Relaxed structures from a DFT study of interstitial H near the interface of pseudomorphic Si0.5Ge0.5 on Si(001)

They can include metastable forms and reference structures, such as a clean host or a free molecule. Learned potentials proposed many of the starting structures, and made any amorphous part.

A periodic cell (Ge60HSi180, charge -1), relaxed in r2SCAN:
241
Lattice="12.174 0 0 0 12.174 0 0 0 33.1968" pbc="T T T"
Ge 7.909 0.595 0.705
Si 11.59 1.815 0.685
Si 3.044 3.019 0.745
Si 6.673 4.264 0.687
Ge 10.342 5.471 0.675
Ge 1.832 6.663 0.725
Si 5.465 7.96 0.702
Ge 9.118 9.164 0.709
Ge 0.63 10.304 0.707
Si 4.267 11.568 0.739
Ge 0.03 0.014 2.115
Si 3.652 1.204 2.125
Ge 7.251 2.451 2.123
Ge 10.991 3.627 2.104
Si 2.415 4.814 2.126
Ge 6.072 6.107 2.069
Ge 9.789 7.321 2.133
Si 1.227 8.488 2.13
Si 4.892 9.758 2.109
Si 8.48 10.96 2.136
Si 1.859 0.613 3.523
Si 5.444 1.791 3.529
Ge 9.128 3.046 3.532
Si 0.618 4.256 3.522
Ge 4.232 5.463 3.519
Ge 7.906 6.735 3.527
Si 11.635 7.878 3.528
Ge 3.054 9.134 3.513
Si 6.682 10.362 3.522
Ge 10.325 11.552 3.508
Ge 1.225 2.436 4.941
Si 0.027 6.063 4.897
Si 3.652 7.299 4.916
Si 7.285 8.56 4.904
Ge 10.989 9.699 4.916
Si 2.459 10.989 4.899
Si 6.078 12.169 4.912
Ge 9.733 1.204 4.986
Ge 4.866 3.607 4.966
Ge 8.491 4.883 4.963
Si 7.872 0.593 6.322
Ge 10.394 5.473 6.349
Ge 1.846 6.652 6.325
Ge 5.481 7.896 6.305
Ge 9.119 9.083 6.333
Ge 0.642 10.416 6.341
Si 4.257 11.559 6.272
Si 11.578 1.816 6.373
Si 3.033 3.037 6.377
Si 6.701 4.214 6.363
Ge 3.598 1.153 7.712
Si 7.337 2.405 7.683
Si 11.002 3.626 7.73
Ge 1.21 8.524 7.744
Ge 4.865 9.77 7.714
Ge 8.532 10.97 7.737
Si 12.167 0.035 7.788
Si 2.478 4.841 7.757
Ge 6.092 6.044 7.763
Si 9.724 7.272 7.762
H 4.917 3.447 7.973
Si 5.373 2.18 8.911
Ge 9.153 3.005 9.088
Si 7.92 6.708 9.129
Si 10.366 11.548 9.14
Si 1.799 0.605 9.169
Ge 0.637 4.248 9.156
Si 4.254 5.441 9.16
Ge 11.529 7.905 9.182
Ge 3.035 9.168 9.186
Ge 6.674 10.43 9.185
Ge 6.057 0.246 10.46
Ge 8.507 4.869 10.513
Ge 9.73 1.174 10.568
Si 1.271 2.422 10.57
Si 4.821 3.685 10.608
Si 0.037 6.08 10.565
Ge 3.662 7.274 10.57
Ge 7.304 8.524 10.555
Si 10.915 9.757 10.553
Si 2.41 11.007 10.553
Ge 10.366 5.492 11.938
Ge 0.588 10.366 11.937
Ge 4.261 11.633 11.912
Si 7.888 0.61 11.976
Ge 11.608 1.804 11.965
Si 3.042 3.05 11.987
Ge 6.676 4.227 11.984
Si 1.828 6.646 11.963
Si 5.487 7.898 11.962
Si 9.118 9.192 11.954
Ge 1.217 8.486 13.338
Ge 4.886 9.751 13.318
Si 8.554 10.999 13.341
Si 3.648 1.246 13.351
Si 7.342 2.411 13.373
Ge 10.959 3.655 13.402
Si 2.426 4.858 13.369
Ge 6.064 6.097 13.411
Ge 9.69 7.346 13.354
Si 12.161 12.154 13.386
Ge 1.831 0.613 14.741
Si 10.351 11.561 14.748
Ge 5.482 1.835 14.767
Si 9.102 3.062 14.773
Si 0.629 4.281 14.76
Si 4.217 5.459 14.787
Si 7.91 6.677 14.788
Ge 11.539 7.951 14.796
Ge 3.07 9.085 14.777
Ge 6.733 10.387 14.755
Si 6.085 0.008 16.186
Ge 9.728 1.22 16.155
Ge 1.22 2.468 16.183
Si 4.865 3.674 16.168
Si 8.516 4.868 16.157
Ge 0.005 6.074 16.191
Si 3.655 7.258 16.187
Ge 7.316 8.507 16.185
Si 10.942 9.791 16.18
Ge 2.443 10.948 16.196
Si 6.692 4.273 17.528
Si 7.89 0.605 17.558
Si 11.557 1.834 17.57
Si 3.077 3.059 17.562
Si 10.318 5.461 17.555
Si 1.847 6.7 17.575
Si 5.457 7.897 17.558
Si 9.154 9.148 17.565
Si 0.581 10.354 17.565
Si 4.289 11.571 17.567
Si 12.169 0.009 18.924
Si 3.663 1.224 18.919
Si 7.297 2.445 18.903
Si 10.943 3.652 18.926
Si 2.445 4.871 18.929
Si 6.089 6.084 18.916
Si 9.745 7.305 18.911
Si 1.212 8.527 18.918
Si 4.869 9.733 18.917
Si 8.517 10.962 18.922
Si 1.829 0.614 20.275
Si 5.483 1.834 20.281
Si 9.118 3.043 20.281
Si 0.607 4.261 20.276
Si 4.268 5.479 20.287
Si 7.915 6.701 20.273
Si 11.567 7.905 20.28
Si 3.039 9.139 20.278
Si 6.695 10.341 20.281
Si 10.342 11.572 20.283
Si 6.088 0 21.635
Si 9.732 1.22 21.644
Si 1.216 2.436 21.638
Si 4.872 3.654 21.648
Si 8.52 4.874 21.638
Si 0.003 6.084 21.643
Si 3.653 7.31 21.638
Si 7.306 8.519 21.643
Si 10.954 9.738 21.635
Si 2.434 10.963 21.64
Si 7.91 0.606 23.003
Si 11.563 1.828 22.999
Si 3.041 3.045 23
Si 6.698 4.264 23.005
Si 10.348 5.477 23
Si 1.829 6.697 23
Si 5.478 7.914 23.001
Si 9.132 9.129 23.002
Si 0.605 10.35 22.997
Si 4.261 11.569 22.998
Si 12.17 0.001 24.36
Si 3.651 1.22 24.36
Si 7.305 2.434 24.362
Si 10.956 3.653 24.363
Si 2.435 4.871 24.362
Si 6.086 6.088 24.364
Si 9.741 7.303 24.363
Si 1.215 8.524 24.359
Si 4.87 9.742 24.359
Si 8.521 10.954 24.363
Si 1.824 0.612 25.719
Si 5.478 1.826 25.72
Si 9.132 3.04 25.724
Si 0.608 4.265 25.722
Si 4.261 5.476 25.723
Si 7.915 6.693 25.724
Si 11.565 7.915 25.724
Si 3.043 9.132 25.717
Si 6.694 10.345 25.722
Si 10.346 11.565 25.724
Si 9.739 1.216 27.088
Si 1.219 2.439 27.081
Si 4.872 3.65 27.083
Si 8.522 4.865 27.085
Si -0.001 6.089 27.087
Si 3.648 7.304 27.078
Si 7.303 8.519 27.083
Si 10.954 9.74 27.086
Si 2.435 10.959 27.076
Si 6.086 12.172 27.08
Si 7.908 0.606 28.444
Si 11.57 1.827 28.443
Si 3.046 3.045 28.443
Si 6.696 4.254 28.447
Si 10.347 5.475 28.446
Si 1.827 6.699 28.445
Si 5.475 7.905 28.437
Si 9.126 9.131 28.447
Si 0.612 10.352 28.439
Si 4.259 11.565 28.439
Si 0.013 0.003 29.804
Si 3.652 1.216 29.803
Si 7.299 2.426 29.812
Si 10.96 3.648 29.807
Si 2.441 4.873 29.805
Si 6.079 6.08 29.802
Si 9.73 7.3 29.804
Si 1.219 8.53 29.802
Si 4.869 9.733 29.791
Si 8.519 10.959 29.808
Si 1.839 0.603 31.177
Si 5.466 1.825 31.175
Si 9.131 3.035 31.165
Si 0.62 4.251 31.162
Si 4.261 5.477 31.178
Si 7.898 6.694 31.164
Si 11.561 7.915 31.151
Si 3.051 9.13 31.162
Si 6.684 10.346 31.159
Si 10.357 11.572 31.154
Si 9.767 1.218 32.526
Si 1.238 2.432 32.54
Si 4.847 3.645 32.548
Si 8.484 4.853 32.512
Si 0.006 6.086 32.492
Si 3.669 7.316 32.53
Si 7.278 8.52 32.52
Si 10.957 9.745 32.502
Si 2.475 10.953 32.535
Si 6.057 12.161 32.525

A periodic cell (Ge60HSi180, charge -1), relaxed in r2SCAN:
241
Lattice="12.174 0 0 0 12.174 0 0 0 33.1968" pbc="T T T"
Ge 7.918 0.595 0.694
Si 11.591 1.819 0.694
Si 3.043 3.023 0.744
Si 6.676 4.266 0.684
Ge 10.347 5.465 0.684
Ge 1.825 6.668 0.722
Si 5.468 7.972 0.693
Ge 9.116 9.165 0.713
Ge 0.624 10.316 0.715
Si 4.261 11.571 0.734
Ge 0.038 0.028 2.134
Si 3.637 1.199 2.119
Ge 7.267 2.449 2.111
Ge 11.014 3.63 2.124
Si 2.395 4.816 2.119
Ge 6.08 6.121 2.053
Ge 9.783 7.318 2.135
Si 1.224 8.495 2.128
Si 4.888 9.764 2.107
Si 8.482 10.966 2.138
Si 5.448 1.782 3.49
Ge 9.136 3.048 3.533
Ge 4.223 5.489 3.473
Ge 7.903 6.724 3.536
Si 11.632 7.878 3.522
Ge 3.05 9.145 3.516
Si 6.678 10.368 3.518
Ge 10.321 11.566 3.516
Si 1.852 0.66 3.551
Si 0.648 4.216 3.563
Si 6.075 0.006 4.906
Ge 4.898 3.634 4.867
Si 0.025 6.057 4.878
Si 3.646 7.301 4.907
Si 7.285 8.563 4.896
Ge 10.991 9.703 4.909
Si 2.454 11.01 4.893
Ge 9.746 1.222 5.005
Ge 8.496 4.872 4.983
Ge 1.393 2.481 5.058
Si 7.856 0.62 6.326
Si 11.628 1.839 6.347
Si 6.669 4.213 6.35
Ge 10.402 5.481 6.343
Ge 1.824 6.676 6.307
Ge 5.479 7.898 6.292
Ge 9.119 9.09 6.324
Ge 0.64 10.433 6.336
Si 4.253 11.573 6.271
Si 3.356 3.158 6.603
H 4.653 3.571 7.522
Si 7.244 2.407 7.711
Si 10.981 3.617 7.713
Ge 6.074 6.046 7.748
Ge 1.197 8.538 7.734
Ge 4.848 9.767 7.698
Ge 8.537 10.986 7.722
Si 12.159 0.054 7.775
Ge 3.635 1.13 7.781
Si 2.412 4.908 7.787
Si 9.717 7.277 7.755
Si 5.466 1.851 9.134
Ge 9.116 3.008 9.062
Si 4.231 5.455 9.148
Si 7.913 6.695 9.115
Si 10.369 11.551 9.134
Si 1.788 0.597 9.171
Ge 0.59 4.248 9.164
Ge 11.522 7.906 9.177
Ge 3.031 9.15 9.182
Ge 6.69 10.371 9.152
Ge 9.729 1.185 10.546
Si 4.822 3.638 10.516
Ge 8.507 4.866 10.503
Si 10.911 9.757 10.549
Si 2.394 10.99 10.545
Ge 6.111 0.071 10.578
Si 1.26 2.421 10.563
Si 0.02 6.084 10.57
Ge 3.669 7.268 10.589
Ge 7.308 8.498 10.559
Ge 6.654 4.217 11.938
Ge 10.355 5.494 11.942
Ge 0.579 10.358 11.94
Ge 4.217 11.603 11.946
Si 7.935 0.614 12.01
Ge 11.6 1.806 11.96
Si 3.05 3.05 11.951
Si 1.82 6.642 11.962
Si 5.489 7.895 11.972
Si 9.119 9.185 11.952
Si 3.643 1.258 13.344
Ge 1.209 8.479 13.34
Ge 4.885 9.734 13.341
Si 7.329 2.425 13.366
Ge 10.953 3.654 13.399
Si 2.43 4.849 13.355
Ge 6.056 6.077 13.399
Ge 9.682 7.343 13.36
Si 8.561 10.98 13.357
Si 12.154 12.154 13.38
Ge 1.825 0.616 14.734
Ge 5.478 1.833 14.765
Si 9.096 3.064 14.769
Si 0.632 4.273 14.75
Si 4.212 5.453 14.782
Si 7.9 6.665 14.783
Ge 11.533 7.944 14.799
Ge 3.059 9.077 14.785
Ge 6.732 10.384 14.766
Si 10.356 11.556 14.755
Si 6.082 0.008 16.189
Ge 9.721 1.22 16.151
Ge 1.216 2.466 16.182
Si 4.861 3.671 16.167
Si 8.512 4.865 16.158
Ge 0.006 6.066 16.185
Si 3.652 7.25 16.188
Ge 7.31 8.496 16.185
Si 10.941 9.784 16.184
Ge 2.439 10.951 16.192
Si 6.688 4.27 17.528
Si 7.887 0.604 17.559
Si 11.551 1.832 17.567
Si 3.074 3.056 17.562
Si 10.318 5.456 17.552
Si 1.843 6.695 17.575
Si 5.452 7.893 17.56
Si 9.15 9.141 17.564
Si 0.58 10.354 17.565
Si 4.284 11.57 17.567
Si 12.165 0.008 18.922
Si 3.659 1.222 18.919
Si 7.294 2.444 18.904
Si 10.94 3.65 18.926
Si 2.442 4.868 18.93
Si 6.086 6.08 18.917
Si 9.745 7.3 18.91
Si 1.211 8.525 18.916
Si 4.865 9.731 18.916
Si 8.513 10.957 18.92
Si 1.825 0.613 20.274
Si 5.48 1.832 20.281
Si 9.116 3.042 20.281
Si 0.604 4.259 20.276
Si 4.265 5.476 20.288
Si 7.914 6.698 20.272
Si 11.566 7.904 20.279
Si 3.036 9.137 20.278
Si 6.691 10.339 20.279
Si 10.338 11.569 20.281
Si 9.729 1.218 21.643
Si 1.213 2.435 21.638
Si 4.87 3.652 21.648
Si 8.518 4.873 21.639
Si 0.001 6.083 21.642
Si 3.651 7.308 21.638
Si 7.304 8.518 21.641
Si 10.952 9.737 21.634
Si 2.43 10.962 21.639
Si 6.085 12.172 21.635
Si 7.907 0.605 23.003
Si 11.56 1.827 22.999
Si 3.039 3.044 23
Si 6.696 4.263 23.005
Si 10.346 5.477 23
Si 1.827 6.696 23
Si 5.477 7.913 23
Si 9.13 9.128 23
Si 0.603 10.349 22.996
Si 4.258 11.568 22.997
Si 12.168 0.001 24.36
Si 3.649 1.219 24.36
Si 7.304 2.434 24.362
Si 10.955 3.652 24.362
Si 2.434 4.87 24.362
Si 6.085 6.088 24.364
Si 9.739 7.303 24.362
Si 1.214 8.524 24.358
Si 4.868 9.741 24.357
Si 8.519 10.954 24.362
Si 1.822 0.612 25.718
Si 5.476 1.827 25.72
Si 9.13 3.041 25.723
Si 0.607 4.265 25.722
Si 4.259 5.476 25.723
Si 7.913 6.694 25.724
Si 11.564 7.915 25.723
Si 3.042 9.132 25.716
Si 6.692 10.346 25.721
Si 10.344 11.565 25.723
Si 6.085 -0.001 27.079
Si 9.739 1.217 27.086
Si 1.218 2.439 27.081
Si 4.871 3.65 27.084
Si 8.52 4.866 27.085
Si 12.172 6.089 27.085
Si 3.647 7.305 27.078
Si 7.301 8.52 27.082
Si 10.953 9.74 27.085
Si 2.434 10.959 27.075
Si 7.908 0.609 28.442
Si 11.569 1.827 28.443
Si 3.044 3.046 28.444
Si 6.696 4.255 28.448
Si 10.346 5.477 28.445
Si 1.825 6.699 28.445
Si 5.473 7.907 28.437
Si 9.124 9.133 28.445
Si 0.612 10.352 28.437
Si 4.258 11.566 28.439
Si 0.014 0.003 29.802
Si 3.65 1.217 29.803
Si 7.3 2.428 29.813
Si 10.96 3.65 29.806
Si 2.439 4.873 29.806
Si 6.079 6.082 29.804
Si 9.728 7.303 29.803
Si 1.216 8.53 29.802
Si 4.866 9.735 29.791
Si 8.52 10.963 29.806
Si 1.837 0.606 31.177
Si 5.466 1.827 31.175
Si 9.133 3.037 31.165
Si 0.619 4.253 31.163
Si 4.26 5.479 31.179
Si 7.899 6.695 31.166
Si 11.557 7.919 31.151
Si 3.047 9.131 31.162
Si 6.684 10.353 31.154
Si 10.36 11.573 31.153
Si 9.776 1.22 32.524
Si 1.236 2.434 32.541
Si 4.847 3.647 32.548
Si 8.489 4.855 32.514
Si 0 6.091 32.491
Si 3.666 7.318 32.53
Si 7.281 8.529 32.514
Si 10.956 9.748 32.506
Si 2.469 10.953 32.533
Si 6.056 12.164 32.524

A periodic cell (Ge60HSi180, charge -1), relaxed in r2SCAN:
241
Lattice="12.174 0 0 0 12.174 0 0 0 33.1968" pbc="T T T"
Ge 7.906 0.601 0.699
Si 11.584 1.819 0.686
Si 3.04 3.022 0.742
Si 6.67 4.266 0.685
Ge 10.34 5.471 0.679
Ge 1.827 6.667 0.724
Si 5.461 7.962 0.698
Ge 9.11 9.162 0.709
Ge 0.623 10.31 0.705
Si 4.263 11.572 0.734
Ge 0.023 0.019 2.116
Si 3.648 1.207 2.121
Ge 7.246 2.454 2.121
Ge 10.988 3.628 2.111
Si 2.408 4.816 2.123
Ge 6.068 6.109 2.067
Ge 9.773 7.317 2.137
Si 1.216 8.494 2.125
Si 4.886 9.761 2.102
Si 8.478 10.966 2.128
Si 1.857 0.614 3.521
Si 5.438 1.792 3.527
Ge 9.12 3.044 3.535
Si 0.618 4.257 3.529
Ge 4.222 5.475 3.511
Ge 7.892 6.727 3.54
Si 11.622 7.882 3.52
Ge 3.044 9.143 3.504
Si 6.679 10.369 3.507
Ge 10.318 11.554 3.51
Si 0.004 6.067 4.888
Si 3.64 7.312 4.902
Si 7.281 8.575 4.891
Ge 10.985 9.7 4.915
Si 2.456 10.994 4.899
Si 6.078 12.17 4.902
Ge 9.725 1.205 4.988
Ge 1.219 2.428 4.95
Ge 4.858 3.619 4.953
Ge 8.48 4.869 4.983
Si 7.852 0.62 6.321
Ge 1.825 6.667 6.299
Ge 5.476 7.913 6.277
Ge 9.113 9.087 6.329
Ge 0.639 10.421 6.34
Si 4.254 11.586 6.265
Si 11.568 1.817 6.378
Si 3.029 3.056 6.372
Si 6.669 4.218 6.377
Ge 10.384 5.473 6.359
Ge 3.627 1.187 7.73
Si 7.248 2.397 7.723
Si 10.977 3.618 7.741
Si 2.424 4.862 7.736
Ge 6.06 6.069 7.749
Ge 1.198 8.524 7.739
Ge 4.848 9.778 7.696
Ge 8.541 10.99 7.722
Si 12.17 0.041 7.79
Si 9.707 7.276 7.768
Si 5.464 1.792 9.104
Ge 9.111 3.009 9.087
Si 4.194 5.492 9.108
Si 7.908 6.676 9.129
Si 10.37 11.547 9.143
Si 1.802 0.633 9.168
Ge 0.619 4.231 9.166
Ge 11.523 7.897 9.183
Ge 3.03 9.163 9.179
Ge 6.698 10.355 9.152
H 6.409 4.163 9.415
Si 5.112 3.734 10.328
Ge 8.505 4.861 10.532
Si 2.401 11.01 10.533
Ge 6.097 0.042 10.576
Ge 9.748 1.186 10.555
Si 1.319 2.439 10.593
Si 0.046 6.078 10.568
Ge 3.647 7.274 10.581
Ge 7.319 8.485 10.562
Si 10.915 9.752 10.551
Si 3.19 3.102 11.873
Ge 10.378 5.491 11.936
Ge 0.587 10.367 11.933
Si 7.931 0.627 12.002
Ge 11.631 1.817 11.957
Ge 6.699 4.228 12.031
Si 1.829 6.632 11.976
Si 5.492 7.876 11.963
Si 9.126 9.181 11.957
Ge 4.207 11.611 11.962
Si 3.643 1.305 13.319
Si 2.456 4.816 13.335
Ge 1.219 8.483 13.335
Ge 4.883 9.723 13.332
Si 8.559 10.986 13.348
Si 7.345 2.412 13.411
Ge 10.974 3.658 13.403
Ge 6.058 6.091 13.441
Ge 9.701 7.337 13.359
Si 12.166 12.161 13.38
Ge 1.847 0.623 14.723
Si 0.656 4.279 14.745
Si 10.36 11.562 14.747
Ge 5.473 1.823 14.772
Si 9.123 3.057 14.782
Si 4.203 5.452 14.791
Si 7.916 6.678 14.793
Ge 11.544 7.95 14.8
Ge 3.063 9.075 14.788
Ge 6.732 10.38 14.759
Si 6.081 0.002 16.189
Ge 9.739 1.217 16.163
Ge 1.227 2.467 16.177
Si 4.868 3.67 16.168
Si 8.522 4.865 16.158
Ge 0.015 6.066 16.183
Si 3.651 7.249 16.194
Ge 7.323 8.504 16.191
Si 10.947 9.79 16.181
Ge 2.445 10.956 16.189
Si 6.695 4.27 17.527
Si 7.892 0.602 17.555
Si 11.569 1.832 17.571
Si 3.08 3.055 17.563
Si 10.326 5.461 17.552
Si 1.844 6.698 17.58
Si 5.458 7.893 17.558
Si 9.16 9.15 17.569
Si 0.586 10.358 17.563
Si 4.288 11.565 17.571
Si 0.002 0.008 18.927
Si 3.666 1.221 18.92
Si 7.3 2.443 18.902
Si 10.948 3.652 18.924
Si 2.447 4.867 18.93
Si 6.092 6.081 18.916
Si 9.75 7.303 18.91
Si 1.211 8.528 18.918
Si 4.869 9.728 18.919
Si 8.519 10.963 18.924
Si 1.834 0.613 20.278
Si 5.485 1.833 20.281
Si 9.122 3.042 20.278
Si 0.609 4.26 20.277
Si 4.27 5.477 20.287
Si 7.918 6.7 20.271
Si 11.568 7.906 20.281
Si 3.039 9.136 20.279
Si 6.696 10.34 20.28
Si 10.345 11.574 20.283
Si 6.089 -0.001 21.636
Si 9.734 1.221 21.645
Si 1.217 2.436 21.639
Si 4.874 3.653 21.647
Si 8.522 4.873 21.636
Si 0.004 6.084 21.643
Si 3.653 7.308 21.638
Si 7.307 8.519 21.642
Si 10.954 9.739 21.635
Si 2.436 10.961 21.641
Si 7.911 0.606 23.003
Si 11.564 1.829 23
Si 3.043 3.046 23
Si 6.7 4.264 23.003
Si 10.349 5.477 22.999
Si 1.829 6.697 23.001
Si 5.479 7.914 23
Si 9.132 9.13 23.001
Si 0.606 10.35 22.997
Si 4.263 11.569 22.999
Si 12.17 0.001 24.36
Si 3.651 1.22 24.359
Si 7.306 2.435 24.362
Si 10.957 3.654 24.363
Si 2.436 4.871 24.362
Si 6.087 6.089 24.363
Si 9.741 7.303 24.361
Si 1.216 8.524 24.359
Si 4.87 9.741 24.359
Si 8.521 10.955 24.363
Si 1.824 0.613 25.718
Si 5.478 1.827 25.719
Si 9.132 3.041 25.723
Si 0.608 4.266 25.722
Si 4.261 5.477 25.722
Si 7.915 6.695 25.723
Si 11.565 7.915 25.723
Si 3.043 9.133 25.717
Si 6.694 10.346 25.721
Si 10.346 11.565 25.724
Si 6.084 0 27.079
Si 9.738 1.216 27.087
Si 1.217 2.439 27.081
Si 4.871 3.651 27.083
Si 8.521 4.866 27.084
Si -0.001 6.09 27.085
Si 3.648 7.305 27.077
Si 7.303 8.52 27.082
Si 10.954 9.74 27.085
Si 2.434 10.96 27.076
Si 7.907 0.608 28.442
Si 11.568 1.827 28.443
Si 3.044 3.046 28.442
Si 6.695 4.256 28.446
Si 10.346 5.477 28.444
Si 1.826 6.7 28.445
Si 5.474 7.907 28.436
Si 9.125 9.132 28.446
Si 0.611 10.353 28.438
Si 4.257 11.567 28.438
Si 0.01 0.003 29.804
Si 3.648 1.218 29.802
Si 7.297 2.428 29.811
Si 10.958 3.651 29.805
Si 2.438 4.874 29.803
Si 6.078 6.081 29.802
Si 9.728 7.302 29.803
Si 1.217 8.531 29.802
Si 4.866 9.734 29.79
Si 8.516 10.961 29.806
Si 1.834 0.606 31.175
Si 5.463 1.827 31.172
Si 9.129 3.038 31.162
Si 0.618 4.253 31.161
Si 4.258 5.478 31.176
Si 7.897 6.695 31.164
Si 11.559 7.917 31.151
Si 3.048 9.132 31.162
Si 6.681 10.349 31.157
Si 10.352 11.573 31.153
Si 9.764 1.222 32.523
Si 1.233 2.434 32.539
Si 4.844 3.647 32.546
Si 8.483 4.854 32.512
Si 0.002 6.088 32.492
Si 3.664 7.316 32.528
Si 7.273 8.522 32.517
Si 10.951 9.745 32.502
Si 2.47 10.956 32.532
Si 6.054 12.164 32.521
